Relaxed structures: amorphous SiO2/HfO2 with an oxide layer of 75% Lu and 25% Nd

Each slab has the added oxide between SiO2 below and HfO2 above. Learned potentials melted, quenched and relaxed it. DFT then relaxed only its middle, for up to 12 steps.

A slab (Hf24Lu6Nd2O108Si24), relaxed in r2SCAN:
164
Lattice="10.5 0 0 0 10.5 0 0 0 29" pbc="T T F"
O 3.003 5.303 5.13
O 2.218 7.992 5.164
O 0.328 6.162 5.364
O 0.389 10.054 5.401
O 3.007 0.001 5.693
O 3.948 2.685 5.684
Si 1.937 6.441 5.669
O 8.006 0.011 5.822
O 5.602 4.932 5.911
O 9.13 8.247 5.89
Si 1.809 9.397 5.926
Si 4.059 4.326 5.976
O 8.254 5.712 6.128
Si 9.542 6.713 6.242
Si 9.46 9.825 6.185
Si 3.913 1.186 6.403
O 5.473 0.71 6.559
Si 6.841 5.403 6.908
Si 6.946 0.243 7.065
O 2.064 6.485 7.294
O 3.537 4.511 7.457
O 1.465 8.93 7.489
O 6.519 6.773 7.731
O 9.767 10.467 7.675
O 3.166 1.264 7.848
O 10.076 6.903 7.768
O 6.835 9.361 7.935
O 7.665 1.368 8.016
O 7.048 4.171 7.963
Si 1.074 7.456 8.129
Si 9.141 1.09 8.691
Si 6.793 7.977 8.79
O 10.055 2.446 8.927
Si 4.025 4.317 9.009
O 4.563 2.824 9.226
Si 3.784 1.429 9.323
Si 6.861 4.393 9.582
O 5.321 5.192 9.572
O 5.316 8.113 9.606
O 4.944 0.343 9.696
O 1.319 7.283 9.716
O 8.032 7.941 9.758
O 2.83 4.8 9.94
O 8.016 5.421 10.045
O 8.879 0.527 10.285
Lu 0.937 3.023 10.342
O 2.61 1.518 10.393
O 6.888 3.103 10.471
Lu 3.654 6.828 10.504
Si 5.008 9.445 10.604
O 0.316 4.904 10.804
Si 8.219 6.779 10.893
Si 0.6 6.422 11.019
O 3.511 9.121 11.117
Lu 6.6 1.278 11.404
O 9.705 7.091 11.448
O 6.275 9.623 11.519
O 0.433 1.444 11.793
Si 9.509 0.65 11.866
O 1.836 6.81 12.012
O 7.059 6.817 11.966
Lu 2.454 0.339 12.292
O 4.296 6.52 12.43
O 4.647 1.086 12.48
O 9.933 9.723 12.569
O 8.253 1.283 12.696
Si 2.883 6.218 13.176
O 2.544 4.69 13.344
Hf 6.399 7.451 13.684
O 5.51 3.073 13.908
Si 4.532 1.73 13.96
O 2.897 1.937 14.022
O 8.056 8.508 14.038
Si 9.45 9.324 14.115
O 2.401 9.76 14.137
O 0.109 3.49 14.18
O 4.861 8.61 14.151
O 2.699 7.106 14.511
O 5.976 5.72 14.559
Si 3.358 8.591 14.747
O 9.518 0.225 14.949
Hf 2.029 3.547 14.922
O 0.059 8.442 14.963
Si 5.491 4.273 15.063
O 9.147 5.767 15.101
O 5.099 0.894 15.212
Si 9.856 4.329 15.323
Nd 7.597 1.422 15.485
O 3.961 4.244 15.679
O 0.792 4.981 16.064
O 6.929 9.733 16.226
Nd 1.139 0.165 16.332
O 8.944 3.389 16.283
O 6.425 3.742 16.28
Hf 10.236 7.019 16.306
O 3.456 8.867 16.34
O 1.432 2.492 16.569
Hf 4.977 10.141 16.957
O 8.793 7.891 17.29
O 9.566 0.322 17.699
O 3.177 0.554 17.662
O 6.432 1.036 17.684
O 2.636 5.823 17.719
O 6.424 6.053 17.693
Hf 7.758 4.448 17.848
Lu 4.532 4.821 17.829
O 9.688 5.433 17.914
Hf 7.882 9.615 18.015
Hf 1.256 4.375 18.084
O 0.699 7.808 18.111
O 5.757 8.883 18.422
O 3.089 3.45 18.64
O 6.008 3.734 18.91
O 8.341 2.863 18.967
Lu 2.511 7.192 19.227
Hf 2.711 1.622 19.304
O 0.716 2.869 19.267
Hf 9.627 6.971 19.293
Hf 6.337 7.144 19.349
Hf 9.794 1.492 19.37
Hf 6.407 1.919 19.444
O 8.096 8.309 19.619
O 4.517 6.226 19.693
O 1.065 0.411 19.829
O 7.961 0.467 19.848
O 7.963 5.731 19.78
O 0.968 5.79 19.819
O 4.569 0.952 19.875
O 2.762 1.747 21.498
O 6.259 1.748 21.494
O 9.76 1.749 21.495
O 2.762 6.995 21.482
O 6.266 6.998 21.481
O 9.769 6.995 21.479
O 2.765 4.465 21.681
O 6.264 4.468 21.674
O 9.764 4.467 21.679
O 2.764 9.72 21.686
O 6.262 9.721 21.689
O 9.765 9.721 21.683
Hf 1.014 0.336 21.977
Hf 4.513 0.337 21.982
Hf 8.014 0.337 21.978
Hf 1.015 5.582 21.961
Hf 4.514 5.584 21.96
Hf 8.014 5.586 21.959
Hf 2.764 3 23.08
Hf 6.263 3.003 23.075
Hf 9.762 3.001 23.077
Hf 2.763 8.243 23.069
Hf 6.264 8.246 23.071
Hf 9.766 8.244 23.067
O 1.014 6.946 23.437
O 4.517 6.952 23.433
O 8.016 6.953 23.433
O 1.009 1.702 23.452
O 4.515 1.705 23.455
O 8.011 1.707 23.451
O 1.014 4.145 23.495
O 4.515 4.149 23.495
O 8.011 4.151 23.494
O 1.014 9.389 23.499
O 4.51 9.392 23.504
O 8.017 9.393 23.499

A slab (Hf24Lu6Nd2O108Si24), relaxed in r2SCAN:
164
Lattice="10.5 0 0 0 10.5 0 0 0 29" pbc="T T F"
O 2.867 2.865 5.236
O 5.545 3.432 5.202
O 0.218 3.483 5.198
O 0.972 0.906 5.334
O 7.656 1.917 5.271
O 0.403 8.743 5.391
O 8.999 10.304 5.391
O 10.279 6.094 5.508
O 8.203 4.44 5.607
Si 1.363 2.436 5.725
Si 7.058 3.302 5.819
O 2.228 7.192 5.921
Si 0.024 10.211 5.912
Si 9.795 4.607 5.958
Si 7.805 0.562 6.136
Si 4.264 2.882 6.082
Si 0.621 7.326 6.131
O 6.435 10.212 6.132
O 4.045 9.175 6.381
O 4.459 1.349 6.611
Si 3.308 7.849 6.929
Si 5.028 10.358 6.914
O 4.31 6.599 7.219
O 1.403 2.57 7.346
O 4.238 3.925 7.339
O 6.815 3.069 7.39
O 0.079 10.281 7.55
O 10.083 4.404 7.57
O 8.265 0.832 7.681
O 0.199 7.421 7.716
O 2.075 5.135 7.751
Si 3.682 5.298 7.973
Si 1.043 3.939 8.146
O 2.537 8.238 8.318
O 5.268 10.115 8.493
Si 9.358 0.05 8.602
Si 6.901 3.205 8.975
Si 1.175 7.721 9.011
O 6.457 4.747 9.182
O 8.627 9.291 9.367
O 6.054 1.942 9.599
O 8.352 3.136 9.642
O 4.019 5.357 9.567
O 9.93 1.073 9.735
O 1.153 3.664 9.67
Si 5.218 0.582 9.851
O 5.775 7.287 10.007
O 0.469 8.811 9.978
Si 5.549 5.656 10.136
O 1.63 6.64 10.248
O 3.858 1.157 10.596
Si 9.221 2.233 10.633
Si 9.453 8.565 10.595
O 5.726 9.916 10.918
O 3.539 8.339 11.026
Si 5.178 8.373 11.046
O 9.242 7.088 11.148
Lu 1.714 4.336 11.463
O 10.111 3.138 11.607
O 5.748 5.209 11.633
Si 2.426 7.291 11.58
O 8.219 1.399 11.655
O 9.261 9.445 11.966
Si 3.438 1.459 12.159
O 3.146 6.016 12.319
O 2.079 2.331 12.371
O 1.363 7.935 12.621
O 5.567 7.971 12.582
Si 8.653 0.251 12.689
O 4.568 2.461 12.847
O 3.474 0.08 13.011
O 0.624 5.006 13.242
Lu 9.876 6.715 13.171
Lu 5.071 5.954 13.376
O 9.941 0.731 13.628
Lu 0.029 2.961 13.644
O 7.468 10.443 13.744
O 6.423 3.841 13.885
Lu 5.427 9.588 13.99
Nd 1.445 9.743 14.076
Si 5.084 2.979 14.267
O 8.385 5.564 14.302
O 8.72 2.934 14.868
Si 7.722 4.223 14.856
O 10.159 8.131 14.938
O 4.228 4.236 15.025
O 5.163 7.406 15.082
O 5.26 1.774 15.345
O 1.342 3.183 15.385
O 3.665 9.688 15.412
O 2.054 6.998 15.719
Nd 8.755 0.698 15.79
O 0.594 0.414 15.949
Hf 2.123 4.901 16.101
O 6.418 9.743 16.063
O 6.942 4.316 16.3
Hf 3.739 7.832 16.303
Hf 10.373 7.272 16.706
Hf 4.772 0.47 16.929
Hf 1.22 1.951 16.969
O 0.446 5.379 16.971
Hf 5.189 4.13 17.153
O 2.9 3.656 17.444
O 8.422 7.038 17.394
O 2.943 1.052 17.502
O 9.732 2.125 17.546
O 4.023 5.977 17.46
Hf 7.116 8.709 17.618
O 4.086 9.092 17.804
O 8.772 9.719 17.778
O 5.093 2.338 18.04
O 0.596 8.373 18.2
O 6.138 10.329 18.543
O 6.082 4.941 18.799
O 1.296 2.322 19.131
O 6.115 7.609 19.124
Hf 3.346 2.397 19.209
Lu 7.942 5.94 19.221
Hf 9.845 2.47 19.511
Hf 4.538 6.031 19.526
Hf 9.892 9.284 19.46
Hf 4.786 9.364 19.66
O 3.713 0.578 20.046
O 9.193 0.667 20.03
O 8.88 4.156 19.951
O 3.622 4.274 20.003
O 8.791 7.802 20.029
O 3.613 7.715 20.084
O 4.95 2.44 21.693
O 10.201 2.441 21.695
O 4.953 5.942 21.695
O 10.203 5.942 21.696
O 4.953 9.44 21.695
O 10.203 9.441 21.694
O 2.424 2.439 21.889
O 7.674 2.438 21.889
O 2.424 5.937 21.89
O 7.675 5.938 21.89
O 2.425 9.436 21.89
O 7.674 9.438 21.89
Hf 3.537 0.688 22.177
Hf 8.788 0.688 22.177
Hf 3.538 4.187 22.178
Hf 8.789 4.187 22.178
Hf 3.539 7.688 22.18
Hf 8.788 7.689 22.179
Hf 0.952 2.437 23.278
Hf 6.201 2.436 23.279
Hf 0.952 5.936 23.281
Hf 6.203 5.936 23.28
Hf 0.953 9.435 23.28
Hf 6.202 9.436 23.279
O 2.098 0.686 23.701
O 4.906 0.691 23.651
O 7.348 0.686 23.701
O 10.156 0.69 23.652
O 2.098 4.186 23.704
O 4.907 4.19 23.65
O 7.348 4.186 23.703
O 10.156 4.19 23.652
O 2.097 7.684 23.703
O 4.905 7.691 23.654
O 7.347 7.686 23.702
O 10.156 7.692 23.654

A slab (Hf24Lu6Nd2O108Si24), relaxed in r2SCAN:
164
Lattice="10.5 0 0 0 10.5 0 0 0 29" pbc="T T F"
O 1.528 5.65 5.229
O 10.086 7.745 5.328
O 2.357 2.89 5.43
O 7.409 8.107 5.416
O 4.692 8.739 5.369
O 2.846 0.21 5.477
O 0.362 1.265 5.504
O 2.122 8.178 5.848
O 3.949 4.829 5.853
Si 0.961 7.053 5.91
O 8.904 10.155 5.897
Si 1.901 1.433 5.992
Si 2.369 4.428 5.983
Si 8.849 8.543 6.049
O 8.444 2.309 6.129
O 6.804 4.389 6.142
Si 3.306 9.261 6.076
Si 5.981 8.136 6.18
Si 9.491 1.085 6.349
Si 5.364 5.053 6.623
O 5.612 6.641 6.663
Si 8.04 3.655 6.952
O 9.398 4.539 7.204
O 1.598 4.3 7.439
O 0.579 6.617 7.427
O 6.166 9.104 7.487
O 1.927 1.31 7.625
O 8.875 8.168 7.623
O 3.611 9.394 7.675
O 9.86 1.13 7.936
Si 0.256 5.11 7.942
O 5.057 4.369 8.054
O 7.438 3.297 8.43
Si 4.966 9.235 8.566
Si 0.757 1.27 8.741
Si 6.116 3.858 9.214
Si 8.98 8.106 9.233
O 5.12 0.173 9.276
O 0.329 5.381 9.532
O 0.468 2.697 9.556
O 0.059 8.091 9.62
O 4.764 8.108 9.723
O 8.326 6.734 9.772
O 8.291 9.434 9.915
O 5.551 2.617 10.092
O 0.851 0.454 10.16
O 6.409 5.088 10.2
Si 0.775 6.776 10.243
O 2.402 6.954 10.238
Si 5.308 1.109 10.564
Si 3.592 7.858 10.842
Si 0.121 1.803 10.878
O 9.037 1.348 10.976
Si 7.645 5.831 10.998
Si 8.19 10.496 11.138
O 6.594 0.38 11.337
O 2.986 9.245 11.38
O 4.071 1.081 11.595
O 8.514 4.668 11.7
O 0.19 6.682 11.738
O 7.157 6.918 12.074
O 4.393 7.242 12.153
O 0.492 2.372 12.299
Si 3.346 10.404 12.486
O 8.495 9.775 12.566
Lu 6.488 8.697 12.743
O 2.292 6.03 13.03
Lu 9.658 3.765 13.157
Si 0.77 6.57 13.23
O 2.082 0.321 13.344
O 4.564 9.823 13.449
Si 3.756 6.473 13.476
O 4.704 5.206 13.796
Nd 10.387 0.038 13.919
O 0.651 8.012 13.982
O 0.029 5.437 14.09
O 9.097 2.089 14.425
O 5.456 2.835 14.823
O 3.632 7.407 14.789
O 6.38 8.291 14.77
Si 4.884 4.34 15.155
Hf 4.54 9.067 15.424
Nd 7.415 2.072 15.851
O 3.443 4.005 15.879
Lu 0.215 7.573 16.006
O 9.74 9.584 15.954
O 5.774 0.286 16.082
Lu 4.079 1.723 16.116
O 6.053 5.083 16.063
O 2.98 10.25 16.134
Lu 7.213 6.987 16.213
O 9.157 6.219 16.286
O 4.932 8.421 17.358
O 5.046 2.903 17.645
O 7.891 3.525 17.685
O 0.583 3.607 17.722
O 0.867 6.204 17.703
O 7.758 8.692 17.698
O 7.878 0.803 17.821
Lu 2.5 4.747 17.776
O 0.845 8.753 17.783
O 0.75 0.833 17.875
Hf 9.563 4.902 18.044
O 4.386 5.784 18.025
Hf 9.575 9.985 18.009
Hf 6.135 10.02 18.121
Hf 2.394 10.125 18.14
O 4.254 0.553 18.152
O 7.594 6.029 18.155
Hf 6.064 4.654 18.291
O 2.696 3.192 19.209
Hf 7.906 2.197 19.444
Hf 0.776 2.264 19.351
Hf 4.389 7.293 19.362
Hf 0.925 7.381 19.403
O 2.757 8.548 19.358
Hf 4.41 2.1 19.463
Hf 7.801 7.509 19.497
O 9.57 8.588 19.52
O 6.05 8.588 19.644
O 9.531 3.397 19.657
O 6.176 0.768 19.822
O 9.556 0.82 19.811
O 6.154 3.329 19.822
O 9.667 6.066 19.761
O 2.455 0.786 19.884
O 2.519 6.067 19.85
O 6.017 6.033 19.953
O 0.827 1.949 21.53
O 4.327 1.947 21.532
O 7.83 1.95 21.531
O 0.83 7.197 21.53
O 4.328 7.198 21.527
O 7.828 7.2 21.529
O 0.832 4.671 21.726
O 4.33 4.671 21.727
O 7.83 4.673 21.725
O 0.834 9.922 21.728
O 4.331 9.921 21.727
O 7.83 9.923 21.726
Hf 2.583 0.536 22.017
Hf 6.081 0.537 22.016
Hf 9.582 0.536 22.014
Hf 2.581 5.786 22.014
Hf 6.08 5.786 22.013
Hf 9.581 5.786 22.012
Hf 0.831 3.2 23.115
Hf 4.331 3.201 23.116
Hf 7.831 3.201 23.115
Hf 0.832 8.45 23.114
Hf 4.33 8.448 23.114
Hf 7.829 8.45 23.114
O 2.579 1.908 23.486
O 6.08 1.908 23.486
O 9.581 1.904 23.487
O 2.581 4.349 23.544
O 6.081 4.348 23.541
O 9.581 4.346 23.537
O 2.583 7.157 23.484
O 6.079 7.157 23.484
O 9.579 7.154 23.484
O 2.581 9.598 23.546
O 6.08 9.597 23.542
O 9.581 9.594 23.537

A slab (Hf24Lu6Nd2O108Si24), relaxed in r2SCAN:
164
Lattice="10.5 0 0 0 10.5 0 0 0 29" pbc="T T F"
O 2.196 9.582 5.088
O 3.457 1.497 5.228
O 4.907 9.695 5.247
O 2.229 6.995 5.373
O 3.56 4.339 5.471
O 10.252 8.343 5.604
Si 3.481 10.419 5.659
Si 1.383 8.343 5.807
O 7.583 8.795 5.859
Si 2.72 5.62 6.137
Si 3.714 2.834 6.157
Si 6.082 9.27 6.323
O 9.355 0.16 6.444
O 10.402 2.577 6.368
O 1.267 4.969 6.458
Si 9.071 9.065 6.515
O 5.261 2.635 6.678
O 6.335 0.138 7.139
Si 0.986 3.529 7.132
Si 9.438 1.567 7.224
O 5.471 8.047 7.187
O 2.467 2.821 7.254
O 3.37 10.364 7.299
O 7.912 2.169 7.377
O 3.667 6.087 7.384
O 1.453 8.596 7.413
Si 6.341 1.71 7.494
O 9.073 8.654 8.103
Si 4.519 7.212 8.196
Si 2.511 9.425 8.317
O 0.241 3.894 8.505
O 10.253 1.353 8.618
O 9.43 6.233 8.844
O 3.45 8.221 8.907
O 5.906 1.796 9.043
O 5.456 6.508 9.319
Si 9.289 7.753 9.397
O 1.69 10.219 9.438
Si 10.222 4.994 9.515
Si 0.595 0.842 9.919
O 1.043 5.564 10.324
O 0.036 7.926 10.427
O 8.016 8.117 10.36
O 1.59 2.06 10.458
Si 5.891 1.393 10.603
O 9.127 4.405 10.579
O 5.263 10.368 10.775
Si 5.345 6.44 10.931
O 10.123 0.491 11.137
O 7.293 1.537 11.32
O 4.796 2.396 11.27
O 4.609 5.084 11.305
Si 0.73 6.782 11.373
O 4.59 7.795 11.378
O 6.768 6.435 11.803
Si 7.633 7.834 11.888
Si 5.014 9.259 11.914
Si 1.558 2.599 11.959
Si 4.398 3.697 12.094
Si 9.453 4.484 12.172
O 0.09 3.276 12.254
O 2.781 3.585 12.325
O 10.137 5.949 12.4
Lu 8.933 1.534 12.538
O 1.623 7.44 12.486
O 6.537 8.904 12.563
O 8.747 8.018 13.044
O 1.554 1.42 13.117
O 4.058 9.705 13.089
O 8.333 4.017 13.207
O 5.095 3.762 13.557
O 7.828 0.414 13.985
Lu 0.347 7.544 14.195
Hf 7.68 9.062 14.539
Si 0.981 2.006 14.585
O 1.368 3.586 14.68
O 9.89 1.965 14.763
Hf 3.264 10.316 14.778
Nd 6.588 5.069 14.868
O 4.649 1.252 15.004
O 1.558 9.186 15.072
Lu 3.618 3.179 15.164
O 9.356 6.076 15.205
O 4.167 5.59 15.398
O 2.076 1.35 15.593
O 6.889 7.361 15.556
O 9.333 8.703 15.579
Nd 6.857 1.67 15.671
Lu 10.076 4.153 15.842
O 1.619 6.607 15.822
O 8.038 3.688 16.267
O 3.933 9.128 16.304
O 6.773 9.9 16.314
O 5.363 3.434 16.399
Si 2.93 5.807 16.376
Hf 8.791 7.178 16.758
O 2.459 4.317 16.871
Lu 1.909 8.495 17.023
Hf 5.638 8.7 17.288
O 3.286 6.767 17.743
O 10.468 3.058 17.838
O 9.506 5.483 17.75
O 3.494 1.839 18.033
O 6.999 1.912 18.042
O 10.459 7.841 18.041
O 7.101 7.381 18.089
Hf 5.25 3.068 18.356
Hf 1.865 3.191 18.515
Hf 8.508 3.424 18.547
O 6.648 4.53 18.709
O 5.176 9.856 18.84
O 1.837 9.872 18.87
O 3.875 4.312 19.091
O 8.951 10.13 19.117
O 1.486 4.882 19.534
Hf 10.35 6.051 19.529
Hf 3.441 0.586 19.582
Hf 10.489 9.19 19.592
Lu 7.135 0.538 19.713
Hf 3.288 6.066 19.69
Hf 7.101 6.187 19.704
O 8.759 4.926 20.03
O 5.161 1.786 20.077
O 1.931 1.917 20.078
O 8.531 2.183 20.093
O 5.17 6.832 20.081
O 1.575 7.345 20.102
O 8.899 7.48 20.119
O 3.459 3.682 21.731
O 6.961 3.684 21.73
O 10.46 3.684 21.73
O 3.456 8.931 21.711
O 6.958 8.932 21.714
O 10.459 8.932 21.712
O 3.464 1.158 21.92
O 6.963 1.16 21.922
O 10.461 1.161 21.921
O 3.461 6.406 21.915
O 6.96 6.405 21.913
O 10.46 6.405 21.913
Hf 1.712 2.275 22.216
Hf 5.212 2.275 22.217
Hf 8.711 2.276 22.216
Hf 1.71 7.523 22.196
Hf 5.211 7.523 22.196
Hf 8.711 7.521 22.197
Hf 3.46 4.943 23.31
Hf 6.96 4.942 23.311
Hf 10.46 4.942 23.309
Hf 3.462 10.184 23.299
Hf 6.962 10.186 23.301
Hf 10.461 10.186 23.299
O 1.712 0.836 23.736
O 5.213 0.835 23.738
O 8.712 0.835 23.738
O 1.708 3.65 23.685
O 5.21 3.651 23.685
O 8.709 3.65 23.685
O 1.709 6.092 23.73
O 5.21 6.093 23.732
O 8.71 6.091 23.731
O 1.712 8.897 23.665
O 5.209 8.897 23.663
O 8.713 8.895 23.664

A slab (Hf24Lu6Nd2O108Si24), relaxed in r2SCAN:
164
Lattice="10.5 0 0 0 10.5 0 0 0 29" pbc="T T F"
O 2.8 1.732 5.08
O 3.78 4.45 5.173
O 2.109 9.531 5.312
O 5.702 6.305 5.428
O 2.849 6.98 5.505
Si 4.111 5.93 5.824
Si 3.501 2.99 5.862
O 8.087 7.658 5.898
Si 2.239 0.499 6.01
O 0.204 7.961 6.21
Si 1.842 8.138 6.154
O 8.111 5.045 6.301
Si 7.133 6.383 6.3
O 0.777 1.049 6.437
O 4.866 2.257 6.352
O 9.102 10.183 6.415
O 8.94 2.442 6.725
Si 9.228 8.556 6.668
Si 9.775 1.052 7.024
O 2.535 3.349 7.127
O 3.264 0.193 7.292
Si 8.142 3.76 7.326
O 4.159 5.885 7.447
O 6.579 3.515 7.604
O 2.259 8.384 7.723
Si 5.511 2.351 7.826
O 6.653 6.576 7.842
O 4.837 8.443 7.856
Si 3.508 9.333 8.185
Si 5.133 6.892 8.291
O 8.918 8.432 8.258
O 6.283 1.079 8.472
O 9.939 0.973 8.644
Si 2.794 3.078 8.696
O 8.663 4.085 8.836
O 4.367 2.756 8.895
O 2.085 1.752 9.271
O 2.375 4.382 9.537
O 6.969 9.574 9.629
O 3.39 9.831 9.699
Si 8.351 8.759 9.763
O 5.002 6.857 9.894
Si 6.668 0.638 9.978
Si 10.123 0.657 10.195
O 7.706 1.903 10.231
Si 8.694 3.168 10.246
Si 2.458 0.522 10.255
O 9.168 9.934 10.606
O 8.213 7.448 10.653
O 1.011 10.488 10.662
O 10.061 2.247 10.762
Si 2.12 4.913 11.053
O 5.749 0.623 11.255
O 0.594 5.148 11.39
O 3.071 6.159 11.418
Si 4.482 6.969 11.438
O 8.518 4.155 11.512
O 3.151 1.021 11.6
O 2.52 3.598 12.046
Lu 7.657 6.057 12.007
O 4.293 8.371 12.271
O 5.563 6.202 12.392
Si 2.853 2.152 12.695
Lu 0.039 3.56 12.704
Lu 5.335 10.488 13.133
O 1.51 1.849 13.604
O 4.132 1.925 13.65
O 9.196 2.164 13.697
O 8.323 6.824 13.911
O 6.861 0.963 14.076
O 0.651 4.721 14.346
Lu 4.399 7.518 14.303
O 6.333 8.644 14.377
O 10.403 9.375 14.544
Si 7.805 2.129 14.563
O 2.562 6.474 14.56
O 7.157 3.593 14.66
Lu 10.38 0.841 14.906
Nd 0.002 7.313 14.932
Si 7.196 7.401 14.966
Si 1.953 5.113 15.238
O 3.371 9.844 15.152
O 5.983 6.318 15.277
Lu 3.063 1.69 15.493
O 3.08 3.966 15.475
Nd 5.527 4.127 15.945
O 8.459 1.71 16.081
O 1.202 1.479 16.441
O 8.119 7.537 16.358
O 4.849 1.91 16.466
O 1.207 5.731 16.586
Si 3.081 9.123 16.573
O 4.201 7.913 16.676
O 1.657 8.377 16.843
O 3.303 10.253 17.811
O 6.494 3.061 17.999
O 9.984 3.247 18.005
O 6.469 5.598 17.999
Hf 8.276 1.938 18.085
O 6.675 0.505 18.213
O 9.9 0.604 18.223
O 3.218 5.41 18.153
Hf 1.503 6.807 18.275
Hf 4.753 6.79 18.316
Hf 8.044 6.979 18.314
Hf 4.914 1.669 18.382
Hf 1.008 1.946 18.35
O 2.988 2.501 18.404
O 9.939 6.234 18.379
O 6.205 8.042 18.897
O 3.315 7.807 19.248
O 8.521 8.644 19.314
O 0.998 8.576 19.433
Hf 9.979 4.534 19.643
Hf 3.044 4.163 19.74
Hf 6.531 4.329 19.706
Hf 2.837 9.629 19.712
Hf 6.715 9.769 19.724
Hf 10.026 9.851 19.744
O 8.287 3.269 19.8
O 4.863 3.11 19.938
O 1.15 3.329 19.912
O 4.745 0.174 20.058
O 1.325 0.566 20.08
O 1.353 5.772 20.116
O 8.135 5.799 20.133
O 8.279 0.529 20.25
O 4.853 5.703 20.174
O 3.026 4.58 21.823
O 6.526 4.579 21.825
O 10.025 4.58 21.826
O 3.026 9.828 21.824
O 6.525 9.829 21.824
O 10.025 9.83 21.823
O 3.026 1.855 22.019
O 6.526 1.856 22.021
O 10.026 1.857 22.02
O 3.026 7.106 22.021
O 6.527 7.106 22.021
O 10.027 7.108 22.017
Hf 1.275 0.744 22.305
Hf 4.776 0.743 22.308
Hf 8.275 0.745 22.308
Hf 1.275 5.994 22.308
Hf 4.776 5.994 22.308
Hf 8.277 5.993 22.308
Hf 3.026 3.329 23.407
Hf 6.526 3.331 23.409
Hf 10.026 3.329 23.409
Hf 3.026 8.58 23.408
Hf 6.528 8.578 23.408
Hf 10.027 8.579 23.406
O 1.275 2.183 23.831
O 4.776 2.183 23.832
O 8.276 2.185 23.833
O 1.279 4.624 23.781
O 4.772 4.624 23.781
O 8.273 4.625 23.783
O 1.275 7.433 23.833
O 4.777 7.433 23.833
O 8.279 7.433 23.833
O 1.274 9.874 23.779
O 4.775 9.874 23.781
O 8.275 9.874 23.781

A slab (Hf24Lu6Nd2O108Si24), relaxed in r2SCAN:
164
Lattice="10.5 0 0 0 10.5 0 0 0 30" pbc="T T F"
O 2.996 5.014 5.472
O 5.246 6.572 5.812
O 5.366 3.873 5.873
Si 4.455 5.193 6.175
O 0.257 4.085 6.436
O 7.318 8.254 6.407
Si 1.819 4.564 6.539
O 7.016 1.911 6.611
O 10.146 8.079 6.761
Si 5.887 7.631 6.897
O 3.101 0.407 6.993
Si 5.922 2.995 7.133
O 2.465 3.141 7.061
O 1.563 6.036 7.203
Si 8.675 8.676 7.245
O 4.772 8.794 7.15
O 8.685 10.321 7.294
Si 8.118 1.306 7.645
Si 0.922 7.451 7.642
O 2.119 8.527 7.579
Si 3.167 1.871 7.741
Si 3.418 9.474 7.726
O 9.255 2.443 7.756
O 4.248 5.209 7.833
O 4.739 2.2 7.889
Si 10.026 3.853 7.89
O 6.521 4.073 8.224
O 9.201 5.213 8.29
O 6.17 6.789 8.271
Si 5.619 5.339 8.743
O 8.483 7.932 8.671
O 0.644 3.569 9.043
O 7.323 1.287 9.06
O 0.328 7.123 9.135
O 2.486 1.594 9.196
Si 9.276 6.598 9.189
O 3.622 9.763 9.329
Si 1.57 2.658 10.025
O 5.039 5.094 10.225
O 6.303 10.031 10.49
Si 7.346 0.755 10.575
O 8.491 6.324 10.574
Si 4.705 9.642 10.566
O 2.7 3.612 10.677
O 2.579 6.255 10.691
Si 3.509 5 10.829
O 0.605 1.928 11.132
O 4.636 8.169 11.131
O 8.857 0.445 11.186
O 6.769 1.967 11.518
O 4.162 0.27 11.671
Si 9.954 1.295 12.102
Si 8.366 5.918 12.128
O 7.467 4.506 12.167
Lu 3 7.616 12.248
O 3.935 4.982 12.442
O 9.918 5.706 12.536
Si 7.483 2.941 12.576
O 1.61 9.051 12.743
O 9.005 2.449 12.797
Si 4.175 0.067 13.254
O 7.585 6.772 13.252
O 0.16 0.56 13.381
O 1.369 4.471 13.591
Si 2.91 4.877 13.746
O 4.256 9 13.651
O 2.83 0.71 13.94
O 6.479 3.021 13.919
Si 1.467 10.168 13.858
Si 0.009 5.282 13.979
O 5.516 0.63 14.074
Nd 5.811 5.368 14.11
O 3.169 6.433 14.236
O 3.704 3.78 14.568
O 9.346 4.567 14.804
O 0.396 6.616 14.853
Lu 5.886 8.862 15.034
Si 6.062 1.845 15.061
O 7.888 9.314 15.196
O 1.635 9.597 15.399
O 6.255 6.943 15.718
Nd 8.719 7.222 15.675
O 7.476 1.685 15.778
Lu 1.988 7.269 16.038
O 4.906 1.936 16.212
O 5.531 4.598 16.267
O 10.056 1.759 16.541
Lu 8.71 3.488 16.523
Lu 8.736 0.062 16.633
Lu 3.133 0.433 16.57
Hf 3.617 3.813 16.598
O 2.524 5.372 16.713
O 4.732 9.333 16.73
O 8.191 5.556 17.11
O 9.958 8.594 17.087
O 2.258 2.418 17.211
Hf 6.326 5.822 17.681
O 7.221 7.783 18.124
O 1.727 0.059 18.226
O 7.003 0.291 18.196
O 7.203 3.407 18.169
O 1.846 7.59 18.243
Hf 0.43 1.967 18.323
O 9.888 3.671 18.398
O 4.48 3.689 18.505
O 4.724 7.214 18.542
O 4.35 0.489 18.552
Hf 5.598 9.087 18.568
O 9.703 0.284 18.655
Hf 5.797 2.043 18.703
Hf 0.441 9.034 18.767
O 6.94 5.572 19.701
Hf 3.141 7.423 19.816
O 1.822 2.124 19.924
Hf 8.432 3.858 19.857
Hf 2.914 0.292 19.987
Hf 8.162 0.304 20.015
Hf 3.162 3.607 20.013
Hf 8.036 7.27 20.004
O 7.007 1.974 20.254
O 9.561 8.801 20.287
O 1.83 9.09 20.332
O 4.327 9.1 20.298
O 6.985 9.106 20.255
O 9.543 2.092 20.425
O 3.544 5.54 20.389
O 9.4 5.636 20.421
O 4.365 2.077 20.481
O 3.097 0.316 22.087
O 8.348 0.316 22.076
O 3.098 3.795 22.085
O 8.349 3.793 22.077
O 3.11 7.304 22.082
O 8.361 7.305 22.072
O 0.378 0.307 22.282
O 5.626 0.306 22.282
O 0.378 3.8 22.283
O 5.627 3.8 22.281
O 0.389 7.303 22.273
O 5.637 7.304 22.27
Hf 4.51 2.054 22.573
Hf 9.761 2.052 22.566
Hf 4.522 5.553 22.564
Hf 9.774 5.551 22.559
Hf 4.521 9.054 22.566
Hf 9.774 9.053 22.558
Hf 1.852 0.304 23.673
Hf 7.105 0.305 23.665
Hf 1.853 3.799 23.672
Hf 7.105 3.8 23.665
Hf 1.859 7.302 23.666
Hf 7.111 7.303 23.657
O 8.398 2.054 24.045
O 3.156 5.552 24.036
O 8.406 5.552 24.028
O 3.155 9.055 24.038
O 8.406 9.056 24.026
O 0.704 2.052 24.096
O 3.148 2.055 24.054
O 5.957 2.054 24.094
O 0.715 5.556 24.09
O 5.966 5.557 24.086
O 0.714 9.05 24.089
O 5.967 9.051 24.087
